Relaxed structures from a DFT study of an adatom of Ti on free-standing monolayer PdSe2 (pentagonal)

They can include metastable forms and reference structures, such as a clean host or a free molecule. Learned potentials proposed many of the starting structures, and made any amorphous part.

A slab (Pd24Se48Ti, charge -1, net moment 1 μB), relaxed in r2SCAN+rVV10:
73
Lattice="16.9274 11.692 0 -16.9274 11.692 0 0 0 18" pbc="T T F"
Se -1.483 1.432 7.071
Se -2.907 4.398 7.344
Se -1.213 7.251 7.545
Se -6.945 7.3 7.642
Se -2.856 10.218 7.615
Se 2.839 10.139 7.714
Se -1.233 13.13 7.744
Se 8.406 16.009 7.73
Se 4.445 13.08 7.786
Se 2.806 16.003 7.839
Se 2.822 4.249 7.921
Se 4.439 7.209 7.854
Se -8.55 10.224 7.854
Se 10.085 13.052 7.856
Se -6.94 13.153 7.93
Se 8.504 10.137 7.994
Se -2.822 16.092 7.977
Se 4.378 18.962 8.008
Se 10.088 7.276 8.087
Se -8.501 16.021 8.069
Pd -0.759 3.567 8.17
Se -1.143 19.014 8.236
Pd -3.447 6.588 8.253
Se 14.373 10.23 8.313
Se -12.787 13.091 8.305
Pd -0.642 9.468 8.358
Pd 10.652 15.349 8.408
Pd 2.192 6.509 8.451
Pd -9.095 6.552 8.527
Pd -6.292 9.501 8.454
Se -14.211 10.12 8.454
Pd -3.444 12.413 8.496
Pd 2.216 12.361 8.484
Pd 5.017 9.458 8.594
Pd 7.864 12.389 8.627
Pd 13.514 12.479 8.555
Pd -0.612 15.301 8.646
Pd 5.027 15.304 8.573
Pd -9.139 12.42 8.731
Pd 4.972 3.625 8.846
Pd 7.846 6.563 8.786
Pd 10.731 9.517 8.808
Pd -6.26 15.339 8.75
Pd 2.221 18.155 8.814
Pd -11.919 9.457 8.865
Pd -3.39 18.287 8.859
Se -3.997 3.091 9.034
Se -0.051 5.764 9.034
Se -5.646 5.901 9.069
Se -4.044 8.785 9.103
Se 1.538 8.738 9.159
Se -0.014 11.661 9.185
Ti -0.682 0.833 9.255
Se -5.64 11.685 9.29
Se 5.624 11.707 9.339
Se 1.616 14.554 9.315
Se 7.254 14.632 9.306
Se -9.643 8.759 9.387
Pd -14.871 12.266 9.381
Se -4.027 14.598 9.404
Se 5.668 17.509 9.388
Pd -0.488 21.088 9.4
Se 5.593 5.873 9.457
Se 7.195 8.791 9.479
Se 11.323 11.795 9.474
Se -11.314 11.697 9.599
Se -9.724 14.619 9.587
Se 0.023 17.433 9.592
Se -5.618 17.549 9.56
Se -4.011 20.512 9.657
Se 0.805 2.669 9.892
Se 1.731 20.224 9.945
Se 0.356 22.852 10.929

A slab (Pd24Se48Ti, charge -1, net moment 1 μB), relaxed in r2SCAN+rVV10:
73
Lattice="16.9274 11.692 0 -16.9274 11.692 0 0 0 18" pbc="T T F"
Se 14.35 10.201 7.069
Se -1.153 1.476 7.349
Se -2.846 4.328 7.551
Se -1.204 7.293 7.628
Se 2.885 4.377 7.658
Se -6.899 7.216 7.716
Se -12.466 13.088 7.742
Se -8.506 10.157 7.792
Se -2.827 10.204 7.752
Se -6.869 13.079 7.85
Se 8.427 15.978 7.849
Se 4.489 7.299 7.871
Se -14.146 10.13 7.856
Se 2.88 10.226 7.941
Se 10.039 13.019 7.908
Se -1.24 13.166 7.977
Se -8.441 16.037 8.024
Se 4.363 18.907 7.988
Se 4.441 13.094 8.069
Se 2.778 16.043 8.078
Pd 13.625 12.335 8.167
Se -2.919 16.089 8.234
Pd -0.614 3.663 8.264
Se 8.73 10.168 8.312
Se -1.506 18.998 8.307
Pd -3.42 6.544 8.365
Pd -14.713 12.426 8.416
Pd 10.673 15.276 8.448
Pd 5.034 3.628 8.545
Pd 2.23 6.577 8.471
Se 10.15 7.195 8.463
Pd -6.277 9.437 8.49
Pd -0.617 9.489 8.507
Pd -9.079 6.534 8.592
Pd -11.925 9.465 8.628
Pd -9.089 12.38 8.585
Pd -3.448 12.377 8.65
Pd -0.648 21.246 8.553
Pd 5.08 9.496 8.743
Pd 2.2 12.415 8.753
Pd 7.896 12.395 8.846
Pd -6.282 15.231 8.824
Pd 5.021 15.33 8.781
Pd 2.136 18.284 8.8
Pd 7.858 6.533 8.88
Pd -0.671 15.363 8.855
Se -0.065 0.165 9.038
Se -4.013 2.838 9.035
Se 1.584 2.975 9.082
Se -0.018 5.86 9.118
Se -5.601 5.813 9.161
Se -4.048 8.736 9.192
Se -9.686 8.781 9.341
Se 1.578 8.762 9.304
Ti 13.551 9.603 9.256
Se -5.676 11.63 9.323
Se -11.316 11.706 9.316
Se 5.583 5.836 9.406
Pd 10.813 9.342 9.387
Se -0.034 11.677 9.408
Se -9.728 14.584 9.405
Pd -3.571 18.165 9.399
Se 7.274 14.643 9.452
Se 5.67 17.559 9.473
Se 1.544 20.561 9.471
Se 7.256 8.776 9.608
Se 5.665 11.698 9.591
Se -4.081 14.51 9.595
Se 1.557 14.628 9.555
Se -0.049 17.588 9.65
Se 12.063 11.438 9.891
Se -5.788 17.301 9.952
Se -4.411 19.929 10.931

A slab (Pd24Se48Ti, charge -1, net moment 3 μB), relaxed in r2SCAN+rVV10:
73
Lattice="16.9274 11.692 0 -16.9274 11.692 0 0 0 18" pbc="T T F"
Se -1.545 1.478 7.039
Se -2.992 4.43 7.362
Se -1.236 7.276 7.592
Se -2.864 10.224 7.733
Se -6.951 7.298 7.809
Se 2.843 10.138 7.847
Se -1.226 13.125 7.855
Se 4.443 13.079 7.948
Se 8.399 16.008 7.896
Se 2.813 4.235 7.984
Se 4.437 7.202 7.959
Se -8.551 10.203 8.035
Se -6.934 13.14 8.044
Se 10.084 13.061 7.97
Se 2.822 15.994 8.027
Pd -0.802 3.621 8.133
Se 8.51 10.146 8.077
Se -2.809 16.084 8.054
Se 10.08 7.274 8.16
Se -8.51 16.017 8.159
Se 4.39 18.936 8.228
Pd -3.469 6.602 8.331
Se 14.37 10.23 8.324
Se -1.122 19.002 8.303
Se -12.718 13.054 8.427
Pd 2.173 6.498 8.545
Pd -0.647 9.471 8.451
Pd 10.657 15.35 8.539
Pd -6.285 9.501 8.611
Se -14.176 10.065 8.579
Pd -3.44 12.42 8.61
Pd 2.211 12.351 8.634
Pd 13.537 12.488 8.594
Pd -9.084 6.541 8.725
Pd 5.023 9.451 8.707
Pd 7.871 12.382 8.755
Pd -6.262 15.339 8.836
Pd -0.611 15.296 8.763
Pd 5.039 15.287 8.766
Pd 7.841 6.561 8.878
Pd 10.74 9.516 8.869
Pd -9.122 12.41 8.877
Pd -3.382 18.287 8.906
Pd 4.959 3.608 8.955
Pd 2.218 18.14 9.005
Se -3.972 3.093 9.097
Se -0.107 5.78 9.086
Pd -11.891 9.425 9.054
Ti -0.507 0.948 9.16
Se -5.63 5.898 9.211
Se -4.031 8.788 9.236
Se 1.525 8.724 9.257
Se -0.029 11.656 9.31
Se -5.629 11.693 9.421
Pd -0.493 21.1 9.433
Se 5.634 11.684 9.47
Se 11.366 11.786 9.539
Pd -14.805 12.233 9.537
Se 1.604 14.54 9.472
Se -4.026 14.612 9.493
Se 7.273 14.615 9.478
Se 5.59 5.877 9.569
Se -9.613 8.747 9.604
Se 7.213 8.793 9.569
Se 5.688 17.483 9.605
Se -5.607 17.555 9.623
Se 1.016 2.809 9.699
Se -9.725 14.629 9.689
Se -0.006 17.435 9.718
Se -3.989 20.519 9.687
Se -11.281 11.681 9.762
Se 1.699 20.232 10.076
Se 0.241 22.918 10.961

A slab (Pd24Se48Ti, charge -1, net moment 1 μB), relaxed in HSE06:
73
Lattice="17.0428 11.6918 0 -17.0428 11.6918 0 0 0 17" pbc="T T F"
Se -1.51 1.415 6.62
Se -2.877 4.379 6.811
Se -1.209 7.224 7.036
Se -6.997 7.299 7.059
Se 2.859 10.131 7.149
Se -2.852 10.201 7.085
Se 8.465 16.01 7.129
Se 2.938 4.289 7.19
Se 4.477 7.212 7.239
Se -1.248 13.112 7.205
Se 4.462 13.075 7.207
Se -8.588 10.224 7.281
Se 10.137 13.041 7.258
Se 2.832 15.999 7.268
Se 8.571 10.128 7.401
Se -6.988 13.144 7.38
Se -2.833 16.079 7.438
Se 10.158 7.266 7.512
Se -8.547 15.999 7.512
Se 4.4 18.964 7.456
Pd -0.748 3.553 7.666
Pd -3.46 6.571 7.687
Se -1.167 19.008 7.697
Pd 2.238 6.508 7.837
Pd -0.632 9.456 7.809
Se 14.451 10.214 7.8
Se -12.925 13.113 7.758
Pd 10.713 15.346 7.782
Pd -9.155 6.553 7.919
Pd -6.33 9.495 7.868
Pd -3.464 12.401 7.937
Pd 2.233 12.357 7.897
Pd 5.056 9.457 7.98
Se -14.279 10.137 7.954
Pd 7.912 12.384 8.005
Pd 13.559 12.463 7.973
Pd 5.06 15.303 7.968
Pd -9.2 12.423 8.145
Pd -0.616 15.293 8.073
Pd 5.022 3.637 8.228
Pd 7.906 6.557 8.176
Pd 10.793 9.511 8.22
Pd -6.301 15.332 8.18
Pd 2.239 18.152 8.233
Pd -11.992 9.461 8.292
Pd -3.417 18.28 8.299
Se -4.064 3.077 8.409
Se -5.683 5.891 8.435
Se 0.01 5.745 8.464
Se -4.084 8.771 8.511
Se 1.561 8.737 8.566
Se 0.008 11.657 8.599
Se -5.67 11.678 8.698
Se 5.677 11.707 8.71
Se 1.622 14.556 8.706
Se 7.293 14.631 8.663
Ti -0.727 0.852 8.833
Se 5.646 5.889 8.811
Se -9.711 8.763 8.768
Se 7.238 8.787 8.838
Se -4.064 14.593 8.819
Se 5.723 17.507 8.768
Se 11.369 11.799 8.868
Pd -14.947 12.263 8.9
Pd -0.485 21.07 8.857
Se -11.392 11.718 8.977
Se -9.793 14.618 8.996
Se 0.039 17.429 8.991
Se -5.654 17.551 8.963
Se -4.064 20.506 9.077
Se 0.803 2.653 9.409
Se 1.733 20.216 9.36
Se 0.424 22.805 10.38

A slab (Pd24Se48Ti, charge -2), relaxed in r2SCAN+rVV10:
73
Lattice="16.9274 11.692 0 -16.9274 11.692 0 0 0 18" pbc="T T F"
Se -0.5 2.053 7.147
Se 14.625 10.481 8.312
Se -2.841 4.356 8.421
Se -1.166 7.288 8.637
Se 2.847 4.359 8.696
Se -2.819 10.212 8.74
Se -12.526 13.072 8.71
Se -6.875 7.218 8.77
Se -8.467 10.155 8.784
Se -6.853 13.099 8.809
Se 4.412 7.261 8.866
Se 2.8 10.189 8.91
Se -1.22 13.15 8.902
Se -8.437 16.042 8.86
Se 8.484 15.957 8.936
Pd -0.538 3.705 9.003
Se 10.069 7.239 8.976
Se -14.156 10.108 8.977
Se 8.436 10.157 8.956
Ti 15.752 12.484 9.006
Se 10.092 12.979 9.043
Se 4.414 13.09 8.996
Se 2.811 16.015 8.992
Se -2.823 16.082 8.986
Se 4.403 18.917 8.955
Se -1.307 19.075 9.082
Pd -3.386 6.559 9.314
Pd 5.017 3.612 9.504
Pd 2.182 6.549 9.543
Pd -6.244 9.454 9.511
Pd -0.625 9.488 9.527
Pd 13.453 12.344 9.543
Pd -9.077 12.387 9.528
Pd -9.052 6.526 9.624
Pd -11.895 9.462 9.63
Pd -14.71 12.406 9.57
Pd -3.437 12.407 9.59
Pd 10.744 15.268 9.568
Pd 7.827 6.54 9.663
Pd 4.998 9.465 9.689
Pd 2.184 12.404 9.71
Pd 7.829 12.377 9.745
Pd -6.247 15.318 9.656
Pd 5.038 15.316 9.734
Pd -0.619 15.357 9.721
Pd 10.617 9.435 9.794
Pd 2.193 18.245 9.752
Pd -3.483 18.269 9.848
Pd -0.532 21.274 9.809
Se -3.853 2.942 10.108
Se 1.516 2.96 10.094
Se -5.534 5.818 10.176
Se -0.084 5.827 10.184
Se -4.012 8.752 10.203
Se -9.657 8.778 10.33
Se -11.307 11.726 10.273
Se -5.651 11.671 10.298
Se -9.703 14.603 10.29
Se 5.599 5.813 10.351
Se 1.55 8.751 10.353
Se -0.048 11.694 10.395
Se -4.042 14.608 10.432
Se 5.675 17.546 10.446
Se 7.204 8.755 10.451
Se 5.614 11.676 10.501
Se 1.586 14.628 10.496
Se 7.261 14.617 10.485
Se -5.689 17.529 10.512
Se -0.034 17.592 10.494
Se -4.106 20.482 10.572
Se 1.632 20.456 10.601
Se 11.211 11.629 10.651
Se -16.704 11.732 10.853

A slab (Pd24Se48Ti, charge -2), relaxed in r2SCAN+rVV10:
73
Lattice="16.9274 11.692 0 -16.9274 11.692 0 0 0 18" pbc="T T F"
Se -0.749 1.436 7.087
Se -2.876 4.269 7.732
Se -1.178 7.211 7.742
Se -2.848 10.201 7.739
Se 2.868 4.318 7.934
Se -6.912 7.241 7.942
Se 2.852 10.156 7.917
Se -1.241 13.139 7.851
Se -8.538 10.205 8.035
Se 4.473 13.085 8.046
Se 2.839 16.014 7.997
Se 4.452 7.236 8.056
Se -6.955 13.154 8.085
Se -2.858 16.114 8.107
Se 8.514 15.965 8.173
Se 4.394 18.968 8.182
Se -8.509 16.045 8.279
Se -1.234 19.058 8.339
Pd -0.6 3.599 8.354
Se 10.075 7.301 8.387
Se 8.507 10.159 8.404
Se -12.866 13.149 8.431
Pd -3.395 6.547 8.473
Pd -0.637 9.463 8.506
Se 10.147 13.009 8.485
Pd 2.204 6.533 8.638
Pd -6.277 9.483 8.644
Se -14.217 10.162 8.578
Pd -3.443 12.406 8.608
Se 14.245 10.363 8.718
Pd 2.213 12.381 8.656
Pd -0.634 15.323 8.735
Pd -9.069 6.538 8.826
Pd 5.035 15.318 8.822
Pd 5.005 9.469 8.855
Pd -9.158 12.418 8.869
Pd -6.271 15.331 8.935
Pd 10.743 15.32 8.946
Pd 2.212 18.177 8.927
Pd 4.956 3.649 8.98
Pd 7.827 6.567 9.048
Pd -11.934 9.477 9.009
Pd 7.845 12.4 9.051
Pd -3.429 18.287 9.069
Se -0.02 5.785 9.294
Se -4.012 8.779 9.254
Pd 10.683 9.49 9.286
Se -0.028 11.675 9.307
Ti -0.948 0.999 9.367
Se -5.555 5.91 9.399
Se 1.533 8.757 9.352
Se -5.629 11.682 9.423
Se 1.586 14.585 9.439
Pd -14.908 12.295 9.534
Se -4.022 14.586 9.53
Pd -0.545 21.106 9.483
Se -9.663 8.777 9.577
Pd 13.539 12.496 9.595
Se 5.654 17.533 9.617
Se -3.847 3.167 9.674
Se 5.564 5.874 9.665
Se -11.358 11.732 9.7
Se 5.576 11.712 9.653
Se -9.761 14.605 9.74
Se 7.222 14.645 9.685
Se -0.009 17.472 9.651
Se 7.147 8.773 9.799
Se -5.632 17.517 9.801
Se 1.687 20.254 10.027
Se -4.012 20.464 10.024
Se 0.759 2.643 10.195
Se 11.139 11.71 10.207
Se 0.26 22.936 10.913

A slab (Pd24Se48Ti, charge -2, net moment 2 μB), relaxed in r2SCAN+rVV10:
73
Lattice="16.9274 11.692 0 -16.9274 11.692 0 0 0 18" pbc="T T F"
Se -0.292 1.83 7.133
Se -2.844 4.251 8.413
Se -1.177 7.235 8.392
Se -2.829 10.187 8.363
Se -6.882 7.202 8.529
Se -8.499 10.152 8.517
Se 14.41 10.466 8.539
Se -6.885 13.11 8.491
Se -1.212 13.146 8.474
Se 4.42 7.231 8.645
Se 2.822 10.165 8.612
Se -12.587 13.077 8.636
Se -8.473 16.042 8.608
Se 2.828 16.016 8.643
Se -2.822 16.099 8.58
Se 2.777 4.287 8.71
Se 10.066 7.268 8.709
Se 4.439 13.08 8.699
Se 8.469 15.954 8.719
Se 4.408 18.933 8.705
Se -14.163 10.127 8.82
Se 8.462 10.167 8.806
Se -1.254 19.096 8.786
Se 10.096 13 8.948
Pd -0.544 3.57 9.022
Ti -1.132 0.877 9.084
Pd -3.391 6.533 9.122
Pd -6.259 9.46 9.2
Pd -0.641 9.481 9.178
Pd -3.429 12.408 9.174
Pd -9.082 12.386 9.286
Pd -6.253 15.321 9.315
Pd -0.626 15.352 9.318
Pd 5.006 3.604 9.399
Pd -9.067 6.526 9.385
Pd 7.839 6.544 9.435
Pd 2.183 6.551 9.367
Pd -11.898 9.463 9.435
Pd 5.004 9.453 9.446
Pd 2.191 12.396 9.352
Pd 5.027 15.312 9.454
Pd 10.701 15.294 9.48
Pd 2.201 18.225 9.464
Pd -3.449 18.28 9.494
Pd 10.661 9.449 9.604
Pd -14.736 12.378 9.56
Pd 7.821 12.381 9.575
Pd 13.428 12.424 9.611
Pd -0.53 21.242 9.705
Se -4.017 8.778 9.88
Se -5.629 11.684 9.938
Se -0.071 5.84 9.981
Se -5.561 5.868 10.013
Se -0.057 11.703 9.991
Se -4.028 14.61 10.015
Se -9.648 8.779 10.097
Se 1.525 8.775 10.067
Se -11.282 11.712 10.109
Se -9.679 14.599 10.085
Se 1.568 14.618 10.109
Se 1.507 2.909 10.226
Se -3.932 3.014 10.158
Se 5.617 5.826 10.159
Se -5.656 17.52 10.175
Se 5.657 17.542 10.194
Se -0.033 17.554 10.167
Se 7.2 8.746 10.25
Se 5.583 11.676 10.256
Se 7.228 14.627 10.268
Se -4.04 20.469 10.324
Se 1.657 20.398 10.392
Se 11.163 11.623 10.566
Se -16.685 11.615 10.867

A slab (Pd24Se48Ti, charge -2), relaxed in HSE06:
73
Lattice="17.0428 11.6918 0 -17.0428 11.6918 0 0 0 17" pbc="T T F"
Se -0.836 1.458 6.608
Se -2.897 4.284 7.258
Se -1.19 7.211 7.323
Se -2.855 10.196 7.36
Se 2.964 4.33 7.451
Se -6.964 7.242 7.516
Se 2.877 10.147 7.496
Se -1.256 13.121 7.481
Se 4.492 7.228 7.6
Se -8.577 10.201 7.639
Se 4.49 13.079 7.617
Se 2.866 16.004 7.597
Se -6.996 13.138 7.714
Se 8.576 15.967 7.714
Se -2.863 16.084 7.74
Se 4.42 18.959 7.787
Pd -0.613 3.611 7.861
Se 8.582 10.146 7.937
Se -8.547 16.012 7.891
Se -1.252 19.013 7.934
Pd -3.418 6.549 8.019
Se 10.147 7.274 7.959
Se 10.198 12.998 7.997
Se -12.938 13.155 8.009
Pd -0.632 9.458 8.084
Pd 2.245 6.53 8.165
Pd -6.315 9.476 8.227
Se -14.283 10.158 8.166
Pd -3.462 12.396 8.222
Pd 2.234 12.373 8.226
Se 14.336 10.308 8.298
Pd -0.629 15.308 8.338
Pd -9.126 6.535 8.378
Pd 5.048 9.463 8.383
Pd 5.076 15.311 8.375
Pd 10.813 15.311 8.448
Pd 5.018 3.652 8.537
Pd -9.21 12.414 8.466
Pd -6.305 15.317 8.54
Pd 2.234 18.171 8.509
Pd 7.892 6.555 8.593
Pd -12.005 9.475 8.587
Pd 7.904 12.391 8.561
Pd -3.452 18.267 8.659
Se 0.011 5.773 8.801
Se -4.05 8.768 8.818
Pd 10.753 9.479 8.821
Ti -0.965 1.021 8.878
Se -5.587 5.895 8.908
Se 1.548 8.752 8.884
Se -0.003 11.665 8.877
Se -5.655 11.67 9.009
Se 1.601 14.577 9.002
Pd -0.551 21.074 9.029
Se -3.888 3.163 9.142
Se -9.732 8.771 9.128
Pd -15.003 12.298 9.079
Pd 13.638 12.48 9.112
Se -4.056 14.577 9.129
Se 5.622 5.889 9.187
Se 5.639 11.705 9.164
Se 7.277 14.638 9.184
Se 0.011 17.465 9.219
Se 5.714 17.523 9.159
Se 7.201 8.77 9.29
Se -11.431 11.739 9.251
Se -9.816 14.601 9.325
Se -5.667 17.517 9.367
Se 1.688 20.263 9.566
Se -4.055 20.459 9.571
Se 0.746 2.637 9.687
Se 11.218 11.71 9.689
Se 0.248 22.944 10.392

A slab (Pd24Se48Ti, charge +2), relaxed in HSE06:
73
Lattice="17.0428 11.6918 0 -17.0428 11.6918 0 0 0 17" pbc="T T F"
Se 14.172 10.21 6.916
Se -1.157 1.522 7.409
Se -2.793 4.403 7.588
Se -6.947 7.244 7.783
Se -1.219 7.282 7.786
Se 10.17 13.033 7.778
Se 2.842 15.997 7.842
Se 8.549 15.981 7.792
Se -1.355 18.799 7.772
Se 4.426 18.906 7.822
Se 2.898 10.141 7.928
Se -14.25 10.194 7.887
Se -8.551 10.173 7.92
Se -2.845 10.163 7.851
Se 4.475 13.047 7.857
Se -1.265 13.067 7.886
Se 2.876 4.32 7.951
Se 4.484 7.224 8.019
Pd 13.619 12.488 7.998
Se -6.962 13.069 8.05
Se -2.954 15.969 7.996
Se 8.656 10.057 8.087
Se -12.666 13.065 8.068
Pd -0.715 21.13 8.113
Se -8.529 15.98 8.161
Se 10.198 7.189 8.308
Pd -0.609 3.673 8.392
Pd 10.798 15.296 8.45
Pd -9.151 6.521 8.54
Pd -3.458 6.564 8.467
Pd 2.178 18.235 8.516
Pd -12.043 9.43 8.637
Pd -6.318 9.444 8.612
Pd -0.611 9.486 8.591
Pd 7.984 12.347 8.629
Pd 2.243 12.384 8.606
Pd -0.667 15.307 8.6
Pd 5.073 15.294 8.562
Pd 2.225 6.552 8.662
Pd 5.115 9.467 8.721
Pd -14.916 12.402 8.686
Pd -3.471 12.36 8.672
Pd 5.041 3.601 8.803
Pd -9.189 12.365 8.766
Pd 7.927 6.52 8.913
Pd 10.869 9.451 8.949
Pd -6.313 15.256 8.881
Pd -3.471 18.159 8.897
Se -3.96 2.944 9.035
Se 16.765 11.703 9.02
Se -5.675 5.84 9.208
Ti 14.203 10.357 9.21
Se 1.414 20.465 9.184
Se -0.039 5.867 9.277
Se -9.803 8.73 9.323
Se -4.077 8.753 9.304
Se 11.542 11.764 9.279
Se 1.576 14.623 9.299
Se 7.313 14.6 9.269
Se 5.672 17.526 9.296
Se -0.024 17.551 9.286
Se 1.531 2.971 9.358
Se 1.6 8.788 9.378
Se -5.683 11.637 9.441
Se 0.014 11.708 9.351
Se 5.737 11.722 9.373
Se 5.669 5.838 9.536
Se -11.416 11.63 9.483
Se -4.069 14.548 9.529
Se 7.31 8.781 9.57
Se -9.801 14.576 9.586
Se -5.64 17.423 9.736
Se -4.107 20.286 10.083

A slab (Pd24Se48Ti, charge +1, net moment 1 μB), relaxed in HSE06:
73
Lattice="17.0428 11.6918 0 -17.0428 11.6918 0 0 0 17" pbc="T T F"
Se -13.618 9.958 6.845
Se 4.419 18.819 8.176
Se -6.925 7.229 8.334
Se -1.265 7.249 8.327
Se 4.436 7.247 8.335
Se -8.54 10.149 8.299
Se -2.857 10.168 8.333
Se 2.844 10.159 8.31
Se 4.441 13.065 8.29
Se 2.808 15.989 8.314
Se 8.536 16.003 8.335
Se -2.822 4.293 8.421
Se 2.823 4.354 8.362
Se 10.146 7.24 8.394
Se 8.556 10.152 8.363
Se -12.725 13.122 8.367
Se -6.931 13.08 8.36
Se -1.254 13.091 8.357
Se 10.149 13.08 8.364
Se -8.517 16.008 8.358
Se -2.841 16.012 8.416
Ti 1.8 21.987 8.405
Se 14.263 10.131 8.542
Se -1.184 18.932 8.539
Se -1.17 1.372 8.577
Pd -12.016 9.403 8.716
Pd -9.162 6.543 9.035
Pd -9.175 12.383 9.016
Pd 5.049 15.298 9.022
Pd 5.05 3.636 9.071
Pd -3.475 6.545 9.091
Pd 2.209 6.585 9.09
Pd 7.91 6.55 9.096
Pd -6.326 9.462 9.076
Pd -0.632 9.48 9.066
Pd 5.068 9.475 9.062
Pd 10.766 9.469 9.147
Pd -3.475 12.391 9.097
Pd 2.221 12.384 9.051
Pd 7.916 12.389 9.068
Pd -6.307 15.307 9.114
Pd -0.619 15.305 9.136
Pd 10.746 15.315 9.108
Pd 2.251 18.198 9.138
Pd -0.606 3.657 9.207
Pd 13.619 12.379 9.217
Pd -3.437 18.232 9.201
Pd -0.565 21.136 9.379
Pd -14.762 12.461 9.488
Se -11.421 11.608 9.604
Se -9.868 8.778 9.718
Se 5.66 17.536 9.74
Se -5.699 5.866 9.837
Se 5.683 5.864 9.804
Se -4.098 8.781 9.804
Se 1.6 8.815 9.812
Se 7.285 8.785 9.824
Se -5.7 11.689 9.831
Se -0.001 11.703 9.811
Se 5.684 11.708 9.785
Se -9.782 14.609 9.795
Se 1.616 14.603 9.823
Se 7.266 14.62 9.781
Se -4.088 2.93 9.888
Se -0.027 5.929 9.851
Se 11.365 11.713 9.873
Se -4.092 14.611 9.865
Se -5.676 17.533 9.869
Se 0.059 17.492 9.95
Se 1.624 3.107 9.956
Se -4.084 20.45 9.966
Se 0.017 0.013 10.155
Se 1.721 20.39 10.153

A slab (Pd24Se48Ti, charge +1, net moment 1 μB), relaxed in HSE06:
73
Lattice="17.0428 11.6918 0 -17.0428 11.6918 0 0 0 17" pbc="T T F"
Se 14.269 10.325 6.773
Se -1.266 1.525 7.119
Se 2.888 4.401 7.239
Se -14.166 10.177 7.228
Se -12.535 13.115 7.242
Se -2.858 4.368 7.394
Se -1.252 7.306 7.44
Se 4.473 7.303 7.406
Se -8.504 10.147 7.434
Se 4.423 18.892 7.447
Se -6.909 7.21 7.493
Se 2.856 10.229 7.523
Se -6.897 13.064 7.507
Se -8.498 16.009 7.531
Se 8.651 10.132 7.629
Se -2.847 10.211 7.553
Se 10.196 13.04 7.599
Se 4.445 13.108 7.559
Se 2.809 16.039 7.603
Se 8.567 15.985 7.553
Se -1.271 13.174 7.707
Se 10.186 7.199 7.843
Se -1.513 18.946 7.825
Pd -0.565 21.275 7.807
Pd -14.781 12.45 7.878
Se -2.963 16.081 7.917
Pd -0.599 3.684 7.996
Pd 13.649 12.401 8.004
Pd 5.067 3.649 8.052
Pd 2.241 6.593 8.087
Pd -11.991 9.467 8.074
Pd -9.138 6.54 8.227
Pd -3.452 6.574 8.211
Pd -6.303 9.448 8.233
Pd -0.616 9.512 8.247
Pd 5.085 9.507 8.229
Pd -9.146 12.382 8.153
Pd 2.176 18.305 8.228
Pd 7.899 6.535 8.303
Pd 2.221 12.438 8.32
Pd 7.96 12.374 8.314
Pd 5.059 15.335 8.287
Pd 10.798 15.295 8.282
Pd -3.481 12.401 8.392
Pd -6.343 15.255 8.399
Se 0.021 0.117 8.515
Pd -0.678 15.397 8.496
Pd 10.779 9.432 8.63
Se 1.645 2.976 8.657
Se 0.029 5.876 8.829
Se -11.397 11.713 8.785
Se 1.593 20.613 8.775
Se -3.98 2.917 8.905
Se 5.638 5.858 8.883
Se -9.79 8.79 8.889
Se 1.615 8.787 8.936
Se -9.812 14.603 8.903
Pd -3.651 18.212 8.92
Ti -2.84 21.016 8.934
Se -5.656 5.856 8.984
Se -4.08 8.785 8.994
Se 7.28 8.776 9.019
Se -5.726 11.665 9.021
Se 5.71 11.717 9.009
Se 7.289 14.616 9.002
Se 5.675 17.578 8.978
Se 0.015 11.717 9.07
Se 11.516 11.715 9.082
Se 1.581 14.67 9.096
Se 0.005 17.654 9.171
Se -4.171 14.554 9.262
Se -5.88 17.394 9.403
Se -4.627 20.132 10.227

A slab (Pd24Se48Ti, charge +1, net moment 1 μB), relaxed in HSE06:
73
Lattice="17.0428 11.6918 0 -17.0428 11.6918 0 0 0 17" pbc="T T F"
Se -1.212 1.459 6.942
Se 14.192 10.15 6.868
Se -2.842 4.37 7.023
Se -1.223 7.297 7.124
Se 2.887 4.358 7.25
Se -6.976 7.244 7.165
Se -2.825 10.195 7.198
Se -8.576 10.176 7.271
Se -6.959 13.081 7.324
Se 10.096 13.092 7.282
Se 8.487 16.008 7.268
Se 4.504 7.288 7.423
Se -14.273 10.162 7.416
Se 2.925 10.197 7.425
Se -12.635 13.085 7.369
Se -1.234 13.134 7.4
Se 4.378 18.921 7.436
Se 4.489 13.089 7.5
Se -8.524 16.034 7.531
Se 2.824 16.037 7.529
Se -2.911 16.036 7.611
Pd 13.632 12.448 7.699
Se -1.394 18.885 7.709
Pd -0.631 3.671 7.779
Pd -3.458 6.576 7.822
Se 8.785 10.125 7.801
Pd -6.33 9.458 7.928
Pd 10.742 15.324 7.887
Pd -9.16 6.556 8.017
Pd 2.237 6.577 8.002
Se 10.21 7.225 7.956
Pd -0.611 9.494 7.967
Pd -14.88 12.433 8.044
Pd 5.048 3.627 8.108
Pd -12.036 9.468 8.123
Pd -9.177 12.388 8.078
Pd -3.464 12.373 8.055
Pd -0.734 21.202 8.055
Pd 5.132 9.502 8.232
Pd 2.245 12.404 8.18
Pd 5.071 15.335 8.199
Pd 2.165 18.268 8.247
Pd 8.002 12.4 8.263
Pd -6.335 15.236 8.252
Pd -0.654 15.332 8.26
Pd 7.924 6.543 8.386
Se -4.028 2.963 8.519
Se -0.152 0.125 8.604
Se -5.667 5.876 8.59
Se -0.03 5.878 8.598
Se -4.087 8.775 8.617
Se 1.55 3.005 8.66
Se -5.701 11.651 8.732
Pd -3.52 18.119 8.694
Se -9.777 8.787 8.767
Se 1.586 8.782 8.777
Pd 10.903 9.38 8.843
Se -11.395 11.698 8.84
Se -0.003 11.689 8.821
Se 7.331 14.661 8.835
Se 5.649 5.845 8.912
Se -9.804 14.592 8.904
Se 5.699 17.577 8.88
Se 1.484 20.536 8.916
Se 5.746 11.73 8.992
Se -4.114 14.512 8.967
Se 1.578 14.615 8.955
Se 7.306 8.785 9.107
Se -0.002 17.54 9.08
Ti 13.802 10.129 9.174
Se -5.738 17.306 9.314
Se 11.925 11.599 9.362
Se -4.311 19.981 10.132
